Relaxed structures from a DFT study of these cases:
- bis(cyclopentadienyl)dihydridomolybdenum adsorbed on bare Pt(111)
- the reaction MoCp2H2 → MoH2(C5H5)* + C5H5* (MoCp2H2 = bis(cyclopentadienyl)dihydridomolybdenum) on bare Pt(111)
- the reaction MoCp2H2 → C10H11Mo* + H* (by C-H scission; MoCp2H2 = bis(cyclopentadienyl)dihydridomolybdenum) on bare Pt(111)
- the reaction MoCp2H2 → MoH(C5H5)2* + H* (MoCp2H2 = bis(cyclopentadienyl)dihydridomolybdenum) on bare Pt(111)

They can include metastable forms and reference structures, such as a clean host or a free molecule. Learned potentials proposed many of the starting structures, and made any amorphous part.

A slab (C10H12MoPt64), relaxed in r2SCAN+rVV10 with the first 32 atoms held:
87
Lattice="11.1024 0 0 -5.5512 9.615 0 0 0 27.5" pbc="T T F"
Pt 0 1.602 6
Pt 2.776 1.602 6
Pt 5.551 1.602 6
Pt 8.327 1.602 6
Pt -1.388 4.006 6
Pt 1.388 4.006 6
Pt 4.163 4.006 6
Pt 6.939 4.006 6
Pt -2.776 6.41 6
Pt 0 6.41 6
Pt 2.776 6.41 6
Pt 5.551 6.41 6
Pt -4.163 8.814 6
Pt -1.388 8.814 6
Pt 1.388 8.814 6
Pt 4.163 8.814 6
Pt 1.388 0.801 8.266
Pt 4.163 0.801 8.266
Pt 6.939 0.801 8.266
Pt 9.715 0.801 8.266
Pt 0 3.205 8.266
Pt 2.776 3.205 8.266
Pt 5.551 3.205 8.266
Pt 8.327 3.205 8.266
Pt -1.388 5.609 8.266
Pt 1.388 5.609 8.266
Pt 4.163 5.609 8.266
Pt 6.939 5.609 8.266
Pt -2.776 8.012 8.266
Pt 0 8.012 8.266
Pt 2.776 8.012 8.266
Pt 5.551 8.012 8.266
Pt 2.769 0.001 10.49
Pt 5.56 0.003 10.492
Pt 1.379 2.41 10.499
Pt 4.166 2.405 10.505
Pt 6.949 2.41 10.503
Pt 9.714 2.403 10.488
Pt -2.786 4.831 10.533
Pt 0.011 4.831 10.532
Pt 2.783 4.816 10.507
Pt 5.547 4.815 10.509
Pt 4.164 7.208 10.512
Pt 2.777 9.6 10.501
Pt 5.549 9.598 10.498
Pt -4.124 7.193 10.565
Pt -1.388 7.177 10.554
Pt 1.349 7.194 10.566
Pt -1.395 3.974 12.707
Pt -1.376 8.819 12.701
Pt 0.005 1.592 12.778
Pt 2.777 1.607 12.776
Pt 5.554 1.605 12.787
Pt 8.323 1.592 12.788
Pt 1.412 3.992 12.781
Pt 4.166 4.005 12.798
Pt 6.919 3.992 12.789
Pt 2.789 6.408 12.807
Pt 5.539 6.408 12.806
Pt -4.191 8.825 12.785
Pt 1.415 8.827 12.794
Pt 4.163 8.812 12.805
Pt -2.79 6.415 13.02
Pt 0.017 6.412 13.02
H -2.88 6.412 14.706
H 0.102 6.396 14.707
H -0.5 3.626 14.787
H -2.283 9.192 14.786
H 7.975 3.907 15.278
H 0.346 8.911 15.271
C -0.942 4.092 15.662
C -1.839 8.726 15.659
C -2.328 4.21 15.941
Mo -1.39 6.406 15.865
C -0.453 8.607 15.935
C -0.198 4.642 16.736
C -2.58 8.175 16.736
H 0.877 4.65 16.821
H -3.655 8.165 16.822
C -2.465 4.842 17.193
C -0.312 7.977 17.187
C -1.147 5.077 17.7
H 7.706 5.08 17.684
C -1.629 7.74 17.698
H 0.621 7.739 17.675
H -0.901 5.476 18.669
H -1.872 7.342 18.668

A slab (C10H12MoPt64), relaxed in r2SCAN+rVV10 with the first 32 atoms held:
87
Lattice="11.1024 0 0 -5.5512 9.615 0 0 0 27.5" pbc="T T F"
Pt 0 1.602 6
Pt 2.776 1.602 6
Pt 5.551 1.602 6
Pt 8.327 1.602 6
Pt -1.388 4.006 6
Pt 1.388 4.006 6
Pt 4.163 4.006 6
Pt 6.939 4.006 6
Pt -2.776 6.41 6
Pt 0 6.41 6
Pt 2.776 6.41 6
Pt 5.551 6.41 6
Pt -4.163 8.814 6
Pt -1.388 8.814 6
Pt 1.388 8.814 6
Pt 4.163 8.814 6
Pt 1.388 0.801 8.266
Pt 4.163 0.801 8.266
Pt 6.939 0.801 8.266
Pt 9.715 0.801 8.266
Pt 0 3.205 8.266
Pt 2.776 3.205 8.266
Pt 5.551 3.205 8.266
Pt 8.327 3.205 8.266
Pt -1.388 5.609 8.266
Pt 1.388 5.609 8.266
Pt 4.163 5.609 8.266
Pt 6.939 5.609 8.266
Pt -2.776 8.012 8.266
Pt 0 8.012 8.266
Pt 2.776 8.012 8.266
Pt 5.551 8.012 8.266
Pt -1.388 2.443 10.523
Pt 1.383 2.411 10.494
Pt 4.164 2.409 10.503
Pt 6.945 2.412 10.494
Pt 2.773 4.816 10.501
Pt 5.553 4.816 10.501
Pt -4.13 7.188 10.546
Pt 1.355 7.189 10.546
Pt 4.164 7.213 10.505
Pt -2.776 9.61 10.499
Pt 0.001 9.61 10.499
Pt 2.78 9.612 10.491
Pt 5.547 9.612 10.491
Pt -2.759 4.817 10.573
Pt -0.017 4.817 10.574
Pt -1.388 7.185 10.556
Pt -1.388 8.813 12.747
Pt 0.008 1.597 12.763
Pt 2.775 1.617 12.777
Pt 5.553 1.617 12.777
Pt 8.32 1.597 12.763
Pt 1.416 4.003 12.774
Pt 4.164 4.012 12.793
Pt 6.911 4.004 12.775
Pt 2.8 6.419 12.801
Pt 5.527 6.419 12.801
Pt -4.194 8.838 12.781
Pt 1.419 8.839 12.781
Pt 4.164 8.823 12.802
Pt -1.389 3.997 12.965
Pt -2.819 6.429 12.956
Pt 0.044 6.43 12.957
H -2.984 6.454 14.642
H 0.212 6.465 14.643
H -1.395 9.516 14.722
H -1.388 2.535 14.905
C -1.386 3.639 15.028
H 0.793 4.073 15.463
H 7.542 4.076 15.484
C -1.393 8.779 15.529
Mo -1.385 6.374 15.563
C -0.239 4.217 15.756
C 8.577 4.219 15.767
H -3.57 8.518 15.928
H 0.784 8.533 15.932
C -2.548 8.326 16.223
C -0.237 8.335 16.225
C -2.09 4.742 16.994
C -0.661 4.741 16.987
C -2.103 7.639 17.376
C -0.679 7.644 17.377
H -2.728 5.029 17.814
H -0.013 5.03 17.799
H -2.736 7.215 18.138
H -0.044 7.224 18.14

A slab (C10H12MoPt64), relaxed in r2SCAN+rVV10 with the first 32 atoms held:
87
Lattice="11.1024 0 0 -5.5512 9.615 0 0 0 27.5" pbc="T T F"
Pt 0 1.602 6
Pt 2.776 1.602 6
Pt 5.551 1.602 6
Pt 8.327 1.602 6
Pt -1.388 4.006 6
Pt 1.388 4.006 6
Pt 4.163 4.006 6
Pt 6.939 4.006 6
Pt -2.776 6.41 6
Pt 0 6.41 6
Pt 2.776 6.41 6
Pt 5.551 6.41 6
Pt -4.163 8.814 6
Pt -1.388 8.814 6
Pt 1.388 8.814 6
Pt 4.163 8.814 6
Pt 1.388 0.801 8.266
Pt 4.163 0.801 8.266
Pt 6.939 0.801 8.266
Pt 9.715 0.801 8.266
Pt 0 3.205 8.266
Pt 2.776 3.205 8.266
Pt 5.551 3.205 8.266
Pt 8.327 3.205 8.266
Pt -1.388 5.609 8.266
Pt 1.388 5.609 8.266
Pt 4.163 5.609 8.266
Pt 6.939 5.609 8.266
Pt -2.776 8.012 8.266
Pt 0 8.012 8.266
Pt 2.776 8.012 8.266
Pt 5.551 8.012 8.266
Pt 2.772 0.005 10.504
Pt 5.554 0.008 10.512
Pt 8.327 0 10.504
Pt 11.095 0.006 10.489
Pt 1.393 2.418 10.54
Pt 4.163 2.404 10.527
Pt 6.934 2.397 10.512
Pt -2.756 4.792 10.518
Pt 2.766 4.795 10.54
Pt 5.545 4.808 10.504
Pt -4.162 7.211 10.487
Pt -1.364 7.201 10.518
Pt 4.154 7.214 10.489
Pt -1.386 2.441 10.553
Pt 0.004 4.806 10.583
Pt 1.356 7.19 10.553
Pt -2.815 6.433 12.729
Pt -0.006 1.548 12.767
Pt 2.761 1.565 12.841
Pt 8.32 1.587 12.798
Pt 4.188 4.037 12.841
Pt 6.937 4.01 12.773
Pt 2.82 6.442 12.768
Pt 5.551 6.416 12.79
Pt -4.169 8.811 12.79
Pt -1.392 8.813 12.773
Pt 1.398 8.827 12.798
Pt 4.164 8.813 12.8
Pt 5.581 1.585 12.856
Pt 1.403 3.997 12.898
Pt -1.414 3.997 12.96
Pt -0.005 6.437 12.96
H 4.174 2.397 13.717
H -1.499 3.867 14.635
H 0.062 6.576 14.634
C 1.293 4.062 14.853
H 7.466 5.359 15.153
H -2.302 7.676 15.155
H 0.142 2.207 15.366
H 2.32 5.988 15.369
Mo -0.577 5.14 15.647
C 0.589 3.134 15.699
C 1.742 5.136 15.7
C -2.899 5.66 15.886
C -2.192 6.886 15.887
C 0.567 3.655 17.008
C -2.442 4.874 16.975
C 1.28 4.892 17.008
C -1.284 6.883 16.977
H 8.295 3.895 17.244
H -0.621 7.689 17.248
C -1.463 5.647 17.669
H 0.089 3.196 17.861
H 1.436 5.534 17.862
H -0.957 5.355 18.574

A slab (C10H12MoPt64), relaxed in r2SCAN+rVV10 with the first 32 atoms held:
87
Lattice="11.1024 0 0 -5.5512 9.615 0 0 0 27.5" pbc="T T F"
Pt 0 1.602 6
Pt 2.776 1.602 6
Pt 5.551 1.602 6
Pt 8.327 1.602 6
Pt -1.388 4.006 6
Pt 1.388 4.006 6
Pt 4.163 4.006 6
Pt 6.939 4.006 6
Pt -2.776 6.41 6
Pt 0 6.41 6
Pt 2.776 6.41 6
Pt 5.551 6.41 6
Pt -4.163 8.814 6
Pt -1.388 8.814 6
Pt 1.388 8.814 6
Pt 4.163 8.814 6
Pt 1.388 0.801 8.266
Pt 4.163 0.801 8.266
Pt 6.939 0.801 8.266
Pt 9.715 0.801 8.266
Pt 0 3.205 8.266
Pt 2.776 3.205 8.266
Pt 5.551 3.205 8.266
Pt 8.327 3.205 8.266
Pt -1.388 5.609 8.266
Pt 1.388 5.609 8.266
Pt 4.163 5.609 8.266
Pt 6.939 5.609 8.266
Pt -2.776 8.012 8.266
Pt 0 8.012 8.266
Pt 2.776 8.012 8.266
Pt 5.551 8.012 8.266
Pt 0.014 0.006 10.5
Pt 2.778 0.001 10.511
Pt 5.541 0.001 10.507
Pt 4.159 2.394 10.507
Pt 6.938 2.403 10.504
Pt 9.716 2.395 10.49
Pt 2.76 4.787 10.533
Pt 5.541 4.812 10.501
Pt 8.321 4.813 10.49
Pt -4.151 7.221 10.499
Pt 1.362 7.209 10.533
Pt 4.165 7.212 10.488
Pt 2.775 9.604 10.501
Pt 1.383 2.447 10.565
Pt 0.03 4.825 10.556
Pt -1.353 7.185 10.565
Pt -1.395 4.002 12.7
Pt 2.805 6.429 12.707
Pt 0.002 1.574 12.787
Pt 2.783 1.594 12.805
Pt 5.553 1.603 12.797
Pt 8.325 1.601 12.782
Pt 4.186 3.995 12.781
Pt 6.937 4.005 12.781
Pt -2.799 6.426 12.785
Pt 5.561 6.412 12.783
Pt -4.161 8.815 12.804
Pt -1.392 8.825 12.805
Pt 1.39 8.84 12.783
Pt 4.17 8.821 12.785
Pt 1.39 3.994 13.023
Pt -0.008 6.419 13.022
H 1.427 3.934 14.712
H -0.035 6.485 14.712
H -0.92 2.715 15.004
H -2.264 5.039 14.975
H 3.636 5.412 14.96
H 2.275 7.725 15.029
C -0.919 3.458 15.792
C -1.626 4.685 15.775
C 3.001 5.751 15.769
C 2.286 6.974 15.808
Mo 0.691 5.209 15.906
C -0.181 3.376 16.995
C 2.731 5.026 16.953
C -1.343 5.39 16.968
C 1.557 7.032 17.017
H 3.162 4.076 17.225
H 0.427 2.543 17.308
H -1.765 6.339 17.257
H 0.941 7.854 17.345
C -0.48 4.556 17.743
C 1.868 5.842 17.746
H -0.186 4.742 18.76
H 1.581 5.639 18.761

A slab (C10H12MoPt64), relaxed in r2SCAN+rVV10 with the first 32 atoms held:
87
Lattice="11.1024 0 0 -5.5512 9.615 0 0 0 27.5" pbc="T T F"
Pt 0 1.602 6
Pt 2.776 1.602 6
Pt 5.551 1.602 6
Pt 8.327 1.602 6
Pt -1.388 4.006 6
Pt 1.388 4.006 6
Pt 4.163 4.006 6
Pt 6.939 4.006 6
Pt -2.776 6.41 6
Pt 0 6.41 6
Pt 2.776 6.41 6
Pt 5.551 6.41 6
Pt -4.163 8.814 6
Pt -1.388 8.814 6
Pt 1.388 8.814 6
Pt 4.163 8.814 6
Pt 1.388 0.801 8.266
Pt 4.163 0.801 8.266
Pt 6.939 0.801 8.266
Pt 9.715 0.801 8.266
Pt 0 3.205 8.266
Pt 2.776 3.205 8.266
Pt 5.551 3.205 8.266
Pt 8.327 3.205 8.266
Pt -1.388 5.609 8.266
Pt 1.388 5.609 8.266
Pt 4.163 5.609 8.266
Pt 6.939 5.609 8.266
Pt -2.776 8.012 8.266
Pt 0 8.012 8.266
Pt 2.776 8.012 8.266
Pt 5.551 8.012 8.266
Pt 2.771 0.002 10.502
Pt -1.386 2.407 10.501
Pt 1.381 2.405 10.504
Pt 4.163 2.404 10.51
Pt 6.945 2.398 10.498
Pt -2.771 4.825 10.524
Pt 0.001 4.826 10.546
Pt 2.775 4.811 10.51
Pt 5.55 4.812 10.504
Pt -4.143 7.208 10.529
Pt 1.365 7.201 10.549
Pt 4.16 7.214 10.503
Pt 0 9.614 10.503
Pt 2.778 9.608 10.503
Pt 5.552 9.609 10.51
Pt -1.383 7.202 10.554
Pt -0.001 1.596 12.802
Pt 2.774 1.608 12.796
Pt 5.553 1.606 12.794
Pt 8.33 1.598 12.798
Pt -1.392 3.97 12.783
Pt 1.401 3.983 12.785
Pt 4.164 4.008 12.794
Pt 6.932 3.989 12.758
Pt 2.794 6.413 12.793
Pt 5.548 6.415 12.789
Pt -4.17 8.824 12.803
Pt 1.404 8.831 12.782
Pt 4.168 8.814 12.8
Pt -1.399 8.85 12.766
Pt -2.781 6.421 12.904
Pt 0.003 6.405 12.956
H -2.56 6.507 14.633
C -0.071 6.434 14.912
H 6.696 4.956 14.964
H -0.314 8.607 15.382
H 0.09 4.288 15.491
C -0.202 7.596 15.746
C 0.014 5.322 15.803
H -2.662 7.772 15.915
C 7.12 5.067 15.956
H 8.514 3.345 16.076
Mo -2.011 6.296 16.391
C 8.076 4.212 16.551
H 6.152 6.932 16.682
C 6.83 6.114 16.867
C 0.09 5.805 17.146
C -0.024 7.215 17.11
H -2.173 7.549 17.459
C 8.333 4.695 17.87
H 0.237 5.204 18.031
H 0.038 7.885 17.952
C 7.558 5.865 18.07
H -2.103 4.25 18.592
H -3.588 6.452 18.973

A slab (C10H12MoPt64), relaxed in r2SCAN+rVV10 with the first 32 atoms held:
87
Lattice="11.1024 0 0 -5.5512 9.615 0 0 0 27.5" pbc="T T F"
Pt 0 1.602 6
Pt 2.776 1.602 6
Pt 5.551 1.602 6
Pt 8.327 1.602 6
Pt -1.388 4.006 6
Pt 1.388 4.006 6
Pt 4.163 4.006 6
Pt 6.939 4.006 6
Pt -2.776 6.41 6
Pt 0 6.41 6
Pt 2.776 6.41 6
Pt 5.551 6.41 6
Pt -4.163 8.814 6
Pt -1.388 8.814 6
Pt 1.388 8.814 6
Pt 4.163 8.814 6
Pt 1.388 0.801 8.266
Pt 4.163 0.801 8.266
Pt 6.939 0.801 8.266
Pt 9.715 0.801 8.266
Pt 0 3.205 8.266
Pt 2.776 3.205 8.266
Pt 5.551 3.205 8.266
Pt 8.327 3.205 8.266
Pt -1.388 5.609 8.266
Pt 1.388 5.609 8.266
Pt 4.163 5.609 8.266
Pt 6.939 5.609 8.266
Pt -2.776 8.012 8.266
Pt 0 8.012 8.266
Pt 2.776 8.012 8.266
Pt 5.551 8.012 8.266
Pt 0 0.006 10.491
Pt 1.381 2.399 10.489
Pt 4.169 2.395 10.497
Pt 6.945 2.397 10.501
Pt 9.714 2.403 10.504
Pt -2.768 4.806 10.502
Pt 2.773 4.801 10.491
Pt 5.555 4.804 10.503
Pt -0.003 4.852 10.546
Pt -4.154 7.209 10.497
Pt 4.166 7.216 10.492
Pt -2.739 9.592 10.523
Pt 2.735 9.593 10.548
Pt -1.374 7.223 10.578
Pt 1.362 7.225 10.559
Pt -0.002 9.594 10.58
Pt 2.793 6.394 12.72
Pt 0.005 1.597 12.799
Pt 2.771 1.613 12.757
Pt 5.565 1.627 12.773
Pt 8.346 1.616 12.8
Pt -1.393 3.979 12.8
Pt 1.395 3.971 12.774
Pt 4.173 4.001 12.784
Pt 6.943 4.002 12.793
Pt -2.793 6.386 12.779
Pt 5.559 6.4 12.783
Pt -4.176 8.808 12.757
Pt 4.196 8.821 12.777
Pt -0.003 6.362 12.962
Pt -1.398 8.82 12.984
Pt 1.432 8.828 12.971
H -0.177 6.258 14.631
H 1.49 8.996 14.643
H 2.829 0.021 14.844
H 3.621 7.24 15.034
C -1.779 9.078 15.035
H 2.144 5.008 15.136
H 5.235 1.137 15.454
H -2.543 7.006 15.53
Mo 0.529 7.699 15.577
C 4.828 0.184 15.767
C 2.086 5.839 15.828
C 2.856 7.016 15.767
C -1.893 7.827 15.806
C 2.452 7.875 16.827
C 1.19 5.944 16.923
C -1.22 7.955 17.027
C -0.488 9.185 17.001
H 2.885 8.837 17.058
H 0.485 5.189 17.234
C 1.459 7.182 17.576
H -1.266 7.253 17.846
H 0.126 9.586 17.793
H 1.004 7.524 18.491

A slab (C10H12MoPt64), relaxed in r2SCAN+rVV10 with the first 32 atoms held:
87
Lattice="11.1024 0 0 -5.5512 9.615 0 0 0 27.5" pbc="T T F"
Pt 0 1.602 6
Pt 2.776 1.602 6
Pt 5.551 1.602 6
Pt 8.327 1.602 6
Pt -1.388 4.006 6
Pt 1.388 4.006 6
Pt 4.163 4.006 6
Pt 6.939 4.006 6
Pt -2.776 6.41 6
Pt 0 6.41 6
Pt 2.776 6.41 6
Pt 5.551 6.41 6
Pt -4.163 8.814 6
Pt -1.388 8.814 6
Pt 1.388 8.814 6
Pt 4.163 8.814 6
Pt 1.388 0.801 8.266
Pt 4.163 0.801 8.266
Pt 6.939 0.801 8.266
Pt 9.715 0.801 8.266
Pt 0 3.205 8.266
Pt 2.776 3.205 8.266
Pt 5.551 3.205 8.266
Pt 8.327 3.205 8.266
Pt -1.388 5.609 8.266
Pt 1.388 5.609 8.266
Pt 4.163 5.609 8.266
Pt 6.939 5.609 8.266
Pt -2.776 8.012 8.266
Pt 0 8.012 8.266
Pt 2.776 8.012 8.266
Pt 5.551 8.012 8.266
Pt 1.385 2.409 10.51
Pt 4.156 2.402 10.521
Pt 6.929 2.397 10.502
Pt 9.708 2.406 10.482
Pt -2.788 4.836 10.521
Pt -0.001 4.833 10.532
Pt 2.773 4.811 10.526
Pt 5.535 4.808 10.509
Pt 4.144 7.202 10.514
Pt -2.767 9.607 10.535
Pt -0.022 9.606 10.53
Pt 2.767 9.604 10.486
Pt 5.547 9.602 10.485
Pt -4.138 7.193 10.553
Pt -1.388 7.203 10.602
Pt 1.35 7.191 10.565
Pt -1.416 3.953 12.725
Pt -0.02 1.591 12.781
Pt 2.726 1.595 12.832
Pt 5.577 1.601 12.834
Pt 8.319 1.592 12.785
Pt 1.365 3.974 12.805
Pt 4.169 4.028 12.846
Pt 6.927 3.996 12.772
Pt 2.791 6.433 12.849
Pt 5.527 6.41 12.795
Pt -4.227 8.83 12.767
Pt 1.417 8.838 12.764
Pt 4.15 8.814 12.798
Pt -1.395 8.829 12.886
Pt -2.814 6.389 12.997
Pt -0.073 6.408 13.057
H 4.143 2.428 13.711
H 1.439 5.597 13.738
H -3.057 6.392 14.679
C -1.37 8.7 14.838
H 8.462 3.69 15.112
H 0.038 3.754 15.059
H 0.82 8.553 15.319
H -3.546 8.671 15.375
Mo -1.41 6.523 15.536
C -0.205 8.488 15.656
C -2.518 8.565 15.692
C -2.006 4.217 15.813
C -0.593 4.252 15.783
C -0.144 5.076 16.84
C -2.461 5.002 16.908
C -2.071 8.233 16.983
C -0.645 8.193 16.962
H 0.886 5.292 17.079
H 7.616 5.127 17.215
C -1.3 5.497 17.566
H -2.701 8.031 17.836
H -0.006 7.965 17.802
H -1.295 6.081 18.472

A slab (C10H12MoPt64, net moment 1.7 μB), relaxed in r2SCAN+rVV10 with the first 32 atoms held:
87
Lattice="11.1024 0 0 -5.5512 9.615 0 0 0 27.5" pbc="T T F"
Pt 0 1.603 6
Pt 2.776 1.603 6
Pt 5.551 1.603 6
Pt 8.327 1.603 6
Pt -1.388 4.006 6
Pt 1.388 4.006 6
Pt 4.163 4.006 6
Pt 6.939 4.006 6
Pt -2.776 6.41 6
Pt 0 6.41 6
Pt 2.776 6.41 6
Pt 5.551 6.41 6
Pt -4.163 8.814 6
Pt -1.388 8.814 6
Pt 1.388 8.814 6
Pt 4.163 8.814 6
Pt 1.388 0.801 8.266
Pt 4.163 0.801 8.266
Pt 6.939 0.801 8.266
Pt 9.715 0.801 8.266
Pt 0 3.205 8.266
Pt 2.776 3.205 8.266
Pt 5.551 3.205 8.266
Pt 8.327 3.205 8.266
Pt -1.388 5.609 8.266
Pt 1.388 5.609 8.266
Pt 4.163 5.609 8.266
Pt 6.939 5.609 8.266
Pt -2.776 8.012 8.266
Pt 0 8.012 8.266
Pt 2.776 8.012 8.266
Pt 5.551 8.012 8.266
Pt 5.526 0 10.497
Pt 1.343 2.388 10.532
Pt 4.131 2.394 10.496
Pt 6.912 2.396 10.542
Pt 9.675 2.394 10.531
Pt -0.009 4.813 10.477
Pt 2.778 4.787 10.489
Pt 8.291 4.801 10.513
Pt -1.404 7.221 10.487
Pt 1.389 7.209 10.482
Pt 4.17 7.188 10.544
Pt 2.774 9.604 10.536
Pt 11.082 0.006 10.596
Pt 5.572 4.808 10.634
Pt 6.892 7.227 10.555
Pt -2.84 9.598 10.558
Pt -1.365 4.155 12.74
Pt -2.773 6.436 12.724
Pt 2.704 1.627 12.823
Pt 5.425 1.574 12.796
Pt 1.36 4.015 12.786
Pt 4.081 3.955 12.82
Pt -0.025 6.447 12.796
Pt 2.679 6.362 12.763
Pt 1.273 8.744 12.799
Pt -1.439 8.827 12.798
Pt 8.165 1.445 12.854
Pt -0.136 1.715 12.896
Pt 4.064 8.769 12.861
Pt 6.925 3.942 12.974
Pt 5.494 6.331 12.977
Pt -4.218 8.871 12.977
H 8.101 1.351 14.541
H 7.297 3.731 14.591
Mo 9.09 2.958 14.753
C 4.614 8.468 14.862
C 6.223 6.725 14.991
C 4.825 7.002 14.957
C -4.154 8.013 14.992
C -5.125 9.058 14.959
H 0.6 0.446 15.323
H 4.055 6.326 15.305
H 6.659 5.81 15.368
H -3.149 8.113 15.381
H 3.815 8.908 15.455
H -0.19 5.194 15.699
H 0.765 2.707 15.897
C -0.711 4.353 16.134
C -0.212 3.027 16.229
C -2.039 4.352 16.629
H -2.694 5.208 16.673
C -1.226 2.212 16.812
H 9.949 1.154 17.014
C 8.745 3.031 17.061
H 7.803 2.708 17.475

A slab (C10H12MoPt64, net moment 1.4 μB), relaxed in r2SCAN+rVV10 with the first 32 atoms held:
87
Lattice="11.1024 0 0 -5.5512 9.615 0 0 0 27.5" pbc="T T F"
Pt 0 1.602 6
Pt 2.776 1.602 6
Pt 5.551 1.602 6
Pt 8.327 1.602 6
Pt -1.388 4.006 6
Pt 1.388 4.006 6
Pt 4.163 4.006 6
Pt 6.939 4.006 6
Pt -2.776 6.41 6
Pt 0 6.41 6
Pt 2.776 6.41 6
Pt 5.551 6.41 6
Pt -4.163 8.814 6
Pt -1.388 8.814 6
Pt 1.388 8.814 6
Pt 4.163 8.814 6
Pt 1.388 0.801 8.266
Pt 4.163 0.801 8.266
Pt 6.939 0.801 8.266
Pt 9.715 0.801 8.266
Pt 0 3.205 8.266
Pt 2.776 3.205 8.266
Pt 5.551 3.205 8.266
Pt 8.327 3.205 8.266
Pt -1.388 5.609 8.266
Pt 1.388 5.609 8.266
Pt 4.163 5.609 8.266
Pt 6.939 5.609 8.266
Pt -2.776 8.012 8.266
Pt 0 8.012 8.266
Pt 2.776 8.012 8.266
Pt 5.551 8.012 8.266
Pt 11.061 0.022 10.542
Pt 1.335 2.398 10.525
Pt 4.143 2.389 10.485
Pt 6.93 2.387 10.532
Pt 9.663 2.421 10.542
Pt -0.029 4.823 10.485
Pt 2.765 4.788 10.491
Pt 1.365 7.199 10.482
Pt -2.822 9.611 10.509
Pt -0.02 9.593 10.493
Pt 5.557 4.79 10.616
Pt 8.271 4.847 10.566
Pt -1.46 7.201 10.556
Pt 4.165 7.188 10.553
Pt 6.88 7.212 10.557
Pt 2.785 9.583 10.557
Pt -1.408 4.225 12.744
Pt 2.705 1.641 12.799
Pt 5.448 1.559 12.781
Pt 4.038 3.91 12.812
Pt 1.314 4.022 12.787
Pt 2.652 6.366 12.763
Pt -0.063 6.472 12.823
Pt 1.293 8.727 12.8
Pt -1.443 8.846 12.794
Pt -4.192 8.951 12.8
Pt 8.212 1.385 12.853
Pt -0.123 1.696 12.895
Pt 6.949 3.872 12.949
Pt 4.205 8.731 12.945
Pt 5.402 6.198 12.954
Pt -2.934 6.566 13.03
H 8.15 1.307 14.532
H 7.36 3.591 14.563
Mo 9.167 2.916 14.717
C 5.102 8.339 14.849
C -4.499 8.497 14.784
C -3.859 7.131 14.891
C 6.109 6.195 15.015
C 4.875 6.896 14.991
H 3.928 6.474 15.303
H 6.213 5.18 15.372
H -4.052 9.298 15.371
H 4.539 9.016 15.49
H -3.021 7.029 15.581
H 0.822 3.609 15.674
H -1.023 5.524 15.95
C -0.158 3.483 16.111
C -1.137 4.496 16.261
H -0.21 1.303 16.589
C -0.714 2.257 16.58
C 8.797 3.896 16.807
C 9.064 2.515 17.021
H 7.871 4.401 17.034
H 8.367 1.79 17.412

A slab (C10H12MoPt64), relaxed in r2SCAN+rVV10 with the first 32 atoms held:
87
Lattice="11.1024 0 0 -5.5512 9.615 0 0 0 27.5" pbc="T T F"
Pt 0 1.602 6
Pt 2.776 1.602 6
Pt 5.551 1.602 6
Pt 8.327 1.602 6
Pt -1.388 4.006 6
Pt 1.388 4.006 6
Pt 4.163 4.006 6
Pt 6.939 4.006 6
Pt -2.776 6.41 6
Pt 0 6.41 6
Pt 2.776 6.41 6
Pt 5.551 6.41 6
Pt -4.163 8.814 6
Pt -1.388 8.814 6
Pt 1.388 8.814 6
Pt 4.163 8.814 6
Pt 1.388 0.801 8.266
Pt 4.163 0.801 8.266
Pt 6.939 0.801 8.266
Pt 9.715 0.801 8.266
Pt 0 3.205 8.266
Pt 2.776 3.205 8.266
Pt 5.551 3.205 8.266
Pt 8.327 3.205 8.266
Pt -1.388 5.609 8.266
Pt 1.388 5.609 8.266
Pt 4.163 5.609 8.266
Pt 6.939 5.609 8.266
Pt -2.776 8.012 8.266
Pt 0 8.012 8.266
Pt 2.776 8.012 8.266
Pt 5.551 8.012 8.266
Pt 0.008 0.008 10.488
Pt 2.779 0.002 10.521
Pt 5.545 0.003 10.521
Pt -1.384 2.423 10.529
Pt 4.163 2.396 10.521
Pt 6.93 2.399 10.513
Pt -2.757 4.801 10.529
Pt 2.754 4.793 10.523
Pt 5.552 4.812 10.494
Pt -4.152 7.214 10.488
Pt 1.365 7.2 10.523
Pt 4.164 7.212 10.489
Pt 2.781 9.613 10.494
Pt 1.397 2.435 10.56
Pt -0.001 4.807 10.584
Pt -1.356 7.203 10.56
Pt 2.821 6.436 12.73
Pt 0.001 1.553 12.767
Pt 2.751 1.609 12.841
Pt 5.593 1.626 12.842
Pt 8.326 1.583 12.784
Pt 4.19 4.025 12.778
Pt 6.922 4.015 12.784
Pt -2.818 6.435 12.768
Pt 5.557 6.414 12.795
Pt -4.185 8.801 12.796
Pt -1.394 8.788 12.84
Pt 1.418 8.827 12.778
Pt 4.17 8.816 12.795
Pt -1.42 3.988 12.899
Pt 1.416 4.008 12.959
Pt 0.017 6.433 12.959
H 4.174 0.809 13.707
H 1.488 3.862 14.633
H -0.07 6.568 14.634
C -1.307 4.053 14.853
H 3.627 5.354 15.156
H 2.292 7.671 15.159
H -0.153 2.2 15.367
H -2.331 5.982 15.366
Mo 0.567 5.133 15.646
C -0.6 3.127 15.699
C -1.754 5.13 15.699
C 2.888 5.654 15.889
C 2.182 6.879 15.89
C -0.579 3.649 17.007
C -1.291 4.886 17.007
C 2.43 4.866 16.976
C 1.272 6.875 16.978
H 2.795 3.888 17.245
H 0.609 7.682 17.25
C 1.45 5.639 17.669
H -0.099 3.193 17.86
H -1.446 5.53 17.86
H 0.943 5.346 18.573
